NaCd2AlS4 (I-42m)

NaCd2AlS4 was derived from AgCd2AlS4 (I-42m; itself a constructed crystal) by replacing Ag by Na.

We optimised the atoms and lattice with plane-wave r2SCAN in our DFT code, keeping the symmetry. For comparison we relaxed it with the hybrid HSE06 (VASP) and PBEsol (our DFT code).

Computing times, on virtual CPUs of a shared AMD EPYC server
Method | k-points | One run
r2SCAN (our DFT code) | 6×6×6 | 56 s on 1 CPU
PBEsol (our DFT code) | 6×6×6 | 31 s on 1 CPU
r2SCAN+rVV10+SOC (our DFT code) | 6×6×6 | 56 s on 2 CPUs
DD-RSH-CAM (our DFT code) | 3×3×3 | 49 s on 1 CPU
HSE06 (VASP) | 3×3×3 | not given
One run is the wall time to compute the 8-atom cell from scratch, at fixed geometry with those k-points, plus any analysis of its bands, orbitals and charges, which differs between methods. One run of DD-RSH-CAM (our DFT code) leaves out the run for its permittivity. Semilocal runs correct the energies, forces and stresses of HSE06 (VASP) for a coarse k-mesh, and a single run's time leaves them out.

The formation energy's elemental references include the S8 molecule. The HSE06 k-mesh is coarse, which can put its gap about 0.05 eV off.

The crystal is tetragonal (I-42m). Its primitive cell in extended XYZ format, in Å:
8
Lattice="-3.0375 3.0375 5.2042 3.0375 -3.0375 5.2042 3.0375 3.0375 -5.2042" pbc="T T T"
Al 0 0 5.204
S 1.328 -1.328 3.959
S 1.71 1.71 1.245
S -1.328 1.328 3.959
S 1.328 1.328 6.45
Na 0 0 0
Cd 3.037 0 2.602
Cd 0 3.037 2.602

Na has 4 S at 2.72 Å; Al has 4 S at 2.25 Å; Cd has 4 S at 2.55 Å.

Band gap (eV): r2SCAN gives 2.48, HSE06 gives 3.09, PBEsol gives 1.93
Formation energy (eV/atom): r2SCAN gives −1.126, HSE06 gives −1.035, PBEsol gives −0.923
Volume per atom (Å³): r2SCAN gives 24.01, HSE06 gives 24.20, PBEsol gives 23.59
Mean static permittivity: r2SCAN gives 7.8, PBEsol gives 8.3
Bulk modulus (GPa): PBEsol gives 51
Harmonic-mean electron mass (m_e): r2SCAN gives 0.233, HSE06 gives 0.231, PBEsol gives 0.206

In r2SCAN the gap is indirect; the valence edge is mainly S p; the conduction edge is mainly Cd s and S s. AK13 in the program VASP disagrees on the harmonic-mean electron mass, giving 0.370 m_e.

At 0 K, r2SCAN finds no imaginary vibration at the zone centre.